Relaxed structures: Fm-3m Al(100) on P4/mmm K2PtCl4(111)

16 cells of Al(100) on 2 of K2PtCl4(111), with [010] along [01-1]; the film is strained by +1.4% and −1.9% in the plane and +0.5% along its normal. The learned potential PET-MAD placed the film on the substrate, for up to three pairs of terminations. DFT then relaxed up to 6 Å on each side of the interface, with the rest of the substrate held and the rest of the film rigid, and the same atoms of each slab alone.

The interface (Al96Cl48K24Pt12), relaxed in r2SCAN+rVV10:
180
Lattice="8.063 0 0 3.9969 15.6049 0 0 0 44.8" pbc="T T F"
Cl 6.69 1.055 7.122
Cl 4.657 8.858 7.122
Cl 1.508 1.761 8.524
Cl 4.701 5.896 8.53
Pt 6.102 7.745 8.539
Cl 7.538 9.564 8.524
Cl 10.731 13.698 8.53
Pt 4.069 15.547 8.539
K 4.214 0.005 8.597
K 7.082 3.722 8.598
K 2.181 7.808 8.597
K 5.049 11.525 8.598
Cl 7.594 6.593 9.899
Cl 5.561 14.396 9.899
Cl 4.654 2.632 10.267
Cl 10.684 10.434 10.267
K 2.05 1.492 11.684
Pt 6.088 1.526 11.71
Cl 7.511 3.355 11.704
K 5.101 5.441 11.687
Cl 2.643 7.49 11.705
Pt 4.055 9.329 11.71
K 8.08 9.294 11.684
Cl 5.478 11.158 11.704
K 11.13 13.243 11.687
Cl 8.673 15.292 11.705
Cl 7.514 0.424 13.161
Cl 5.481 8.226 13.161
Cl 2.651 4.183 13.353
Cl 8.681 11.985 13.353
Cl 2.651 1.258 14.822
Pt 4.066 3.089 14.822
K 8.098 3.089 14.822
Cl 5.481 4.92 14.822
K 3.05 6.99 14.822
Cl 8.681 9.06 14.822
K 6.064 10.891 14.822
Pt 10.096 10.891 14.822
Cl 3.448 12.722 14.822
K 9.079 14.793 14.822
Cl 5.481 1.995 16.29
Cl 3.448 9.798 16.29
Cl 8.681 5.754 16.482
Cl 6.648 13.556 16.482
K 3.05 0.759 17.951
Cl 8.681 2.829 17.951
Pt 2.033 4.66 17.951
K 6.064 4.66 17.951
Cl 3.448 6.491 17.951
K 9.079 8.561 17.951
Cl 6.648 10.631 17.951
K 4.032 12.463 17.951
Pt 8.063 12.463 17.951
Cl 9.478 14.294 17.951
Cl 3.448 3.566 19.419
Cl 9.478 11.369 19.419
Cl 6.648 7.325 19.611
Cl 4.615 15.127 19.611
Cl 3.552 0.27 21.024
Cl 6.626 4.346 21.04
K 3.986 6.262 21.049
Pt 6.121 14.042 21
K 10.132 14.003 21.001
Pt 8.035 6.189 21.081
Cl 9.443 8.023 21.083
K 7.02 10.109 21.071
Cl 4.67 12.246 21.058
K 1.102 2.302 21.23
Cl 7.58 12.927 22.381
Cl 1.358 5.093 22.567
Cl 4.441 9.205 22.779
Cl 7.531 0.904 23.596
Pt 5.934 7.958 24.041
K 8.709 15.547 23.982
K 6.522 3.83 24.091
Cl 4.463 6.174 24.068
K 10.02 8.027 24.144
Cl 7.392 9.766 24.127
K 4.983 11.961 24.186
Cl 3.477 2.743 24.65
Cl 9.873 12.614 24.941
Cl 7.492 6.611 25.108
Cl 6.46 14.389 25.377
Pt 7.376 0.99 26.163
Al 3.382 2.824 26.946
Al 9.431 12.564 27.232
Al 5.351 0.908 27.543
Al 7.36 6.703 27.53
Al 7.34 14.544 27.487
Al 1.317 1.062 27.582
Al 7.321 2.983 27.557
Al 1.393 4.749 27.618
Al 5.246 4.787 27.636
Al 3.308 6.772 27.597
Al 5.357 8.691 27.563
Al 3.325 10.564 27.638
Al 7.335 10.69 27.578
Al 11.421 14.581 27.57
Al 9.351 8.721 27.672
Al 5.237 12.511 27.708
Al 3.335 0.947 29.515
Al 5.327 14.606 29.541
Al 9.358 14.554 29.52
Al 5.335 2.831 29.589
Al 1.295 2.851 29.64
Al 3.325 4.765 29.623
Al 7.338 4.814 29.631
Al 9.356 6.729 29.626
Al 5.335 6.762 29.617
Al 7.337 8.697 29.617
Al 9.332 10.699 29.602
Al 3.265 12.612 29.604
Al 7.348 12.633 29.557
Al 7.356 0.908 29.662
Al 3.316 8.692 29.668
Al 5.333 10.631 29.679
Al 5.332 12.633 31.647
Al 7.338 14.582 31.616
Al 1.322 0.898 31.683
Al 5.339 0.878 31.678
Al 3.332 2.83 31.659
Al 7.354 2.861 31.684
Al 1.307 4.802 31.694
Al 5.339 4.797 31.685
Al 3.324 6.737 31.678
Al 7.344 6.761 31.67
Al 5.337 8.697 31.699
Al 9.351 8.726 31.673
Al 3.306 10.675 31.679
Al 7.342 10.668 31.68
Al 9.336 12.629 31.655
Al 11.363 14.556 31.681
Al 3.33 0.906 33.735
Al 7.361 0.906 33.735
Al 1.31 2.856 33.735
Al 5.341 2.856 33.735
Al 3.321 4.807 33.735
Al 7.353 4.807 33.735
Al 5.333 6.757 33.735
Al 9.364 6.757 33.735
Al 3.312 8.708 33.735
Al 7.344 8.708 33.735
Al 5.324 10.659 33.735
Al 9.355 10.659 33.735
Al 3.304 12.609 33.735
Al 7.335 12.609 33.735
Al 5.315 14.56 33.735
Al 9.347 14.56 33.735
Al 1.313 0.905 35.753
Al 5.345 0.905 35.753
Al 3.325 2.856 35.753
Al 7.356 2.856 35.753
Al 1.305 4.806 35.753
Al 5.336 4.806 35.753
Al 3.316 6.757 35.753
Al 7.348 6.757 35.753
Al 5.328 8.708 35.753
Al 9.359 8.708 35.753
Al 3.308 10.658 35.753
Al 7.339 10.658 35.753
Al 5.319 12.609 35.753
Al 9.35 12.609 35.753
Al 7.33 14.56 35.753
Al 11.362 14.56 35.753
Al 3.331 0.904 37.789
Al 7.363 0.904 37.789
Al 1.311 2.854 37.789
Al 5.343 2.854 37.789
Al 3.323 4.805 37.789
Al 7.354 4.805 37.789
Al 5.334 6.756 37.789
Al 9.366 6.756 37.789
Al 3.314 8.706 37.789
Al 7.346 8.706 37.789
Al 5.325 10.657 37.789
Al 9.357 10.657 37.789
Al 3.305 12.607 37.789
Al 7.337 12.607 37.789
Al 5.317 14.558 37.789
Al 9.348 14.558 37.789

The strained slab of Fm-3m Al(100) alone (Al96), relaxed in r2SCAN+rVV10:
96
Lattice="8.063 0 0 3.9969 15.6049 0 0 0 24" pbc="T T F"
Al 1.314 0.911 6.877
Al 5.346 0.911 6.877
Al 3.326 2.862 6.877
Al 7.357 2.862 6.877
Al 1.306 4.812 6.877
Al 5.337 4.812 6.877
Al 3.317 6.763 6.877
Al 7.348 6.763 6.877
Al 5.329 8.714 6.877
Al 9.36 8.714 6.877
Al 3.308 10.664 6.877
Al 7.34 10.664 6.877
Al 5.32 12.615 6.877
Al 9.351 12.615 6.877
Al 7.331 14.566 6.877
Al 11.363 14.565 6.877
Al 3.33 0.911 8.92
Al 7.361 0.911 8.92
Al 1.31 2.862 8.92
Al 5.341 2.862 8.919
Al 3.321 4.812 8.919
Al 7.353 4.812 8.92
Al 5.333 6.763 8.919
Al 9.364 6.763 8.92
Al 3.312 8.714 8.92
Al 7.344 8.714 8.92
Al 5.324 10.664 8.92
Al 9.355 10.664 8.92
Al 3.304 12.615 8.92
Al 7.335 12.615 8.92
Al 5.315 14.565 8.92
Al 9.347 14.565 8.92
Al 1.314 0.911 10.97
Al 5.345 0.911 10.97
Al 3.325 2.862 10.969
Al 7.357 2.862 10.97
Al 1.305 4.812 10.97
Al 5.337 4.812 10.97
Al 3.317 6.763 10.97
Al 7.348 6.763 10.97
Al 5.328 8.714 10.97
Al 9.359 8.714 10.97
Al 3.308 10.664 10.97
Al 7.339 10.664 10.97
Al 5.319 12.615 10.97
Al 9.351 12.615 10.97
Al 7.331 14.565 10.97
Al 11.362 14.566 10.97
Al 3.329 0.911 13.011
Al 7.361 0.911 13.011
Al 1.309 2.862 13.011
Al 5.34 2.862 13.011
Al 3.32 4.812 13.011
Al 7.352 4.812 13.011
Al 5.332 6.763 13.011
Al 9.363 6.763 13.011
Al 3.312 8.714 13.011
Al 7.343 8.714 13.011
Al 5.323 10.664 13.011
Al 9.355 10.664 13.011
Al 3.303 12.615 13.011
Al 7.335 12.615 13.011
Al 5.315 14.565 13.011
Al 9.346 14.565 13.011
Al 1.313 0.911 15.029
Al 5.344 0.911 15.029
Al 3.324 2.862 15.029
Al 7.356 2.862 15.029
Al 1.304 4.812 15.029
Al 5.335 4.812 15.029
Al 3.316 6.763 15.029
Al 7.347 6.763 15.029
Al 5.327 8.713 15.029
Al 9.358 8.713 15.029
Al 3.307 10.664 15.029
Al 7.338 10.664 15.029
Al 5.318 12.615 15.029
Al 9.35 12.615 15.029
Al 7.33 14.565 15.029
Al 11.361 14.565 15.029
Al 3.331 0.91 17.065
Al 7.362 0.91 17.065
Al 1.311 2.86 17.065
Al 5.342 2.86 17.065
Al 3.322 4.811 17.065
Al 7.353 4.811 17.065
Al 5.333 6.761 17.065
Al 9.365 6.761 17.065
Al 3.313 8.712 17.065
Al 7.345 8.712 17.065
Al 5.325 10.663 17.065
Al 9.356 10.663 17.065
Al 3.305 12.613 17.065
Al 7.336 12.613 17.065
Al 5.316 14.564 17.065
Al 9.348 14.564 17.065
